Relaxed surfaces of Sr2NiO3F (I4mm)

Miller indices refer to the conventional cell with roughly a = 3.8 Å, c = 13.2 Å. A slab's termination, or an adsorbate's site, needn't be the most stable one. Unless it was free, the lattice is the bulk crystal's, which may come from another functional.

A (001) slab (2 F, 2 Ni, 6 O and 4 Sr atoms, net moment 1.9 μB), relaxed in RPBE with the first 4 atoms held:
14
Lattice="3.8243 0 0 0 3.8243 0 0 0 26.9027" pbc="T T F"
Sr 1.912 1.912 11.798
F 0 0 12.425
O 1.912 1.912 14.478
Sr 0 0 14.912
O 0 0 7.782
Sr 1.912 1.912 8.128
Ni 0 0 9.712
O 1.912 0 10.04
O 0 1.912 10.04
Ni 1.912 1.912 16.484
O 1.912 0 16.845
O 0 1.912 16.845
Sr 0 0 18.54
F 1.912 1.912 19.326

A (001) slab with H added as an adsorbate (4 F, 1 H, 4 Ni, 12 O and 8 Sr atoms, net moment 2.9 μB), relaxed in RPBE with the first 18 atoms held:
29
Lattice="3.8243 3.8243 0 -3.8243 3.8243 0 0 0 26.9027" pbc="T T F"
F -1.912 1.912 6.327
F 1.912 1.912 6.327
Sr 0 0 7.113
Sr 0 3.824 7.113
O 0 1.912 8.807
O -1.912 3.824 8.807
O 1.912 3.824 8.807
O 0 5.736 8.807
Ni -1.912 1.912 9.168
Ni 1.912 1.912 9.168
Sr 0 0 10.741
Sr 0 3.824 10.741
O -1.912 1.912 11.175
O 1.912 1.912 11.175
F 0 0 13.228
F 0 3.824 13.228
Sr -1.912 1.912 13.854
Sr 1.912 1.912 13.854
O 0 1.88 15.651
O -1.944 3.824 15.651
O 1.944 3.824 15.651
O 0 5.768 15.651
Ni 0 0 15.832
Ni 0 3.824 16.002
Sr 1.914 1.914 17.535
Sr 1.91 5.734 17.535
O 0 3.824 17.911
O 3.818 3.818 18.584
H 3.824 3.824 19.558

A (001) slab (4 F, 4 Ni, 12 O and 8 Sr atoms, net moment 3.9 μB), relaxed in RPBE with the first 18 atoms held:
28
Lattice="3.8243 3.8243 0 -3.8243 3.8243 0 0 0 26.9027" pbc="T T F"
F -1.912 1.912 6.327
F 1.912 1.912 6.327
Sr 0 0 7.113
Sr 0 3.824 7.113
O 0 1.912 8.807
O -1.912 3.824 8.807
O 1.912 3.824 8.807
O 0 5.736 8.807
Ni -1.912 1.912 9.168
Ni 1.912 1.912 9.168
Sr 0 0 10.741
Sr 0 3.824 10.741
O -1.912 1.912 11.175
O 1.912 1.912 11.175
F 0 0 13.228
F 0 3.824 13.228
Sr -1.912 1.912 13.854
Sr 1.912 1.912 13.854
O 0 1.912 15.613
O -1.912 3.824 15.613
O 1.912 3.824 15.612
O 0 5.736 15.612
Ni 0 0 15.942
Ni 0 3.824 15.937
Sr -1.912 1.912 17.521
Sr 1.912 1.912 17.521
O 0 0 17.877
O 0 3.824 17.86

A (001) slab with OH added as an adsorbate (4 F, 1 H, 4 Ni, 13 O and 8 Sr atoms, net moment 2.1 μB), relaxed in RPBE with the first 18 atoms held:
30
Lattice="3.8243 3.8243 0 -3.8243 3.8243 0 0 0 26.9027" pbc="T T F"
F -1.912 1.912 6.327
F 1.912 1.912 6.327
Sr 0 0 7.113
Sr 0 3.824 7.113
O 0 1.912 8.807
O -1.912 3.824 8.807
O 1.912 3.824 8.807
O 0 5.736 8.807
Ni -1.912 1.912 9.168
Ni 1.912 1.912 9.168
Sr 0 0 10.741
Sr 0 3.824 10.741
O -1.912 1.912 11.175
O 1.912 1.912 11.175
F 0 0 13.228
F 0 3.824 13.228
Sr -1.912 1.912 13.854
Sr 1.912 1.912 13.854
O 0 1.912 15.467
O -1.912 3.824 15.57
O 1.912 3.824 15.57
O 0 5.737 15.666
Ni 0 0.048 15.866
Ni 0 3.776 15.867
O 0 0.153 17.67
O 0 3.674 17.671
Sr -1.775 5.736 17.733
Sr 1.775 5.736 17.733
O 0 5.743 19.538
H 0 5.677 20.503

A (001) slab (2 F, 2 Ni, 6 O and 4 Sr atoms, net moment 2 μB), relaxed in r2SCAN with the first 4 atoms held:
14
Lattice="3.7429 0 0 0 3.7429 0 0 0 26.4825" pbc="T T F"
Sr 1.871 1.871 11.716
F 0 0 12.223
O 1.871 1.871 14.259
Sr 0 0 14.68
O 0 0 7.815
Sr 1.871 1.871 8.114
Ni 0 0 9.708
O 1.871 0 9.979
O 0 1.871 9.979
Ni 1.871 1.871 16.25
O 1.871 0 16.57
O 0 1.871 16.57
Sr 0 0 18.229
F 1.871 1.871 18.926

A (101) slab (3 F, 3 Ni, 9 O and 6 Sr atoms, net moment 3.1 μB), relaxed in r2SCAN with the first 7 atoms held:
21
Lattice="3.7429 0 0 -1.8714 6.8212 0 0 0 25.5813" pbc="T T F"
F 1.871 2.402 11.299
Sr 1.871 4.764 11.973
O 0 6.549 12.482
Sr 0 1.401 12.96
O 0 3.847 13.658
Ni 0 5.738 14.197
O 1.871 6.036 14.282
F 1.871 3.417 7.989
Sr 1.871 5.715 8.572
O 1.871 0.556 8.807
Sr 0 2.391 9.273
O 0 4.862 10.09
Ni 0 6.799 10.592
O 0 0.272 10.677
F 1.871 1.309 14.874
Sr 1.871 3.671 15.493
O 0 5.584 16.16
Sr 0 0.312 16.54
O 0 2.731 16.968
Ni 0 4.398 17.653
O 1.871 4.717 17.91

A (213) slab (7 F, 7 Ni, 21 O and 14 Sr atoms, net moment 9 μB), relaxed in r2SCAN with the first 21 atoms held:
49
Lattice="7.0733 0 0 0.9903 8.3105 0 0 0 26.9921" pbc="T T F"
Sr 1.351 3.21 11.427
Ni 6.524 5.965 11.476
O 6.316 1.776 11.587
Sr 4.099 0.354 11.705
O 3.71 2.929 12.336
O 6.316 4.305 12.368
F 1.821 5.683 12.39
Ni 5.533 2.712 13.039
Sr 1.351 8.268 12.99
O 6.316 6.833 13.15
Sr 4.099 5.411 13.268
O 5.325 1.051 13.931
O 3.71 7.986 13.899
F 0.831 2.43 13.953
Sr 7.434 5.014 14.553
Ni 5.533 7.769 14.602
O 5.325 3.58 14.713
Sr 3.109 2.158 14.831
O 2.719 4.733 15.463
O 5.325 6.108 15.495
F 7.904 7.487 15.516
F 3.795 7.348 7.987
Sr 2.154 1.353 8.453
O 1.121 8.223 8.511
Sr 6.045 6.969 8.699
O 7.214 2.38 9.232
F 2.832 3.713 9.335
O 4.776 1.051 9.359
Sr 2.32 6.365 9.817
Ni 6.513 0.883 9.876
O 7.171 5.13 9.976
Sr 5.173 3.57 10.151
F 1.844 0.62 10.815
O 4.682 6.191 10.753
O 7.306 7.56 10.846
Sr 6.393 1.843 16.12
Ni 4.573 4.521 16.249
Sr 3.072 7.176 16.153
O 4.369 0.276 16.318
O 1.732 1.543 16.975
F 6.99 4.287 16.97
O 4.272 2.817 17.282
Ni 3.396 1.215 17.654
Sr 6.401 6.728 17.703
Sr 2.164 4.076 17.848
O 4.224 5.519 17.932
O 1.701 6.457 18.448
Ni 3.373 6.863 18.901
O 4.527 8.229 18.983

A (314) slab (10 F, 10 Ni, 30 O and 20 Sr atoms, net moment 13.2 μB), relaxed in r2SCAN with the first 29 atoms held:
70
Lattice="7.0733 0 0 1.9806 11.6691 0 0 0 27.892" pbc="T T F"
O 4.7 5.205 11.731
O 6.316 0.729 11.947
O 7.306 6.563 11.947
Sr 6.08 10.973 11.874
Sr 1.351 2.172 11.981
F 2.812 7.926 12.153
Ni 6.524 4.895 12.399
O 3.71 1.771 12.845
Sr 5.09 7.54 12.987
O 6.316 3.13 13.061
O 7.306 8.964 13.061
Sr 2.341 10.407 13.094
F 1.821 4.493 13.267
Ni 5.533 1.462 13.512
O 4.7 10.007 13.958
Sr 4.099 4.106 14.1
O 6.316 5.531 14.174
Sr 1.351 6.974 14.208
O 7.306 11.365 14.174
F 0.831 1.059 14.38
Ni 6.524 9.698 14.625
O 3.71 6.574 15.071
Sr 3.109 0.673 15.214
O 5.325 2.097 15.287
Sr 7.434 3.54 15.321
O 6.316 7.932 15.287
F 1.821 9.295 15.493
Ni 5.533 6.264 15.739
O 2.719 3.14 16.184
F 4.789 10.178 8.027
O 2.096 10.976 8.636
Sr 7.034 9.69 8.67
Sr 2.145 0.74 8.78
F 3.781 6.597 9.066
O 4.774 0.311 9.645
O 8.117 7.61 9.629
O 7.206 1.646 9.695
Sr 3.298 8.963 9.702
Sr 6.01 6.252 9.819
F 2.826 2.95 9.984
Ni 6.509 0.074 10.13
O 5.662 8.646 10.622
Sr 5.168 2.696 10.761
O 7.168 4.264 10.803
Sr 2.301 5.554 10.775
O 8.302 9.977 10.85
F 3.823 11.367 11.025
Ni 7.541 8.316 11.279
Sr 4.075 8.916 16.231
O 5.315 4.496 16.438
Sr 6.427 0.198 16.455
O 6.426 10.301 16.474
F 7.859 5.861 16.586
Ni 4.553 2.806 16.936
Sr 3.072 5.491 17.184
O 3.713 11.477 17.291
Sr 7.381 8.294 17.522
F 6.967 2.492 17.618
O 5.345 6.865 17.558
O 4.206 0.983 17.664
Ni 5.404 10.974 17.873
O 2.682 7.863 18.135
Sr 2.142 2.124 18.448
Sr 6.322 4.81 18.688
O 4.209 3.532 18.778
O 5.244 9.351 18.762
Ni 4.285 7.747 18.944
O 1.632 4.432 19.422
Ni 3.293 4.793 19.855
O 4.395 6.178 20.007
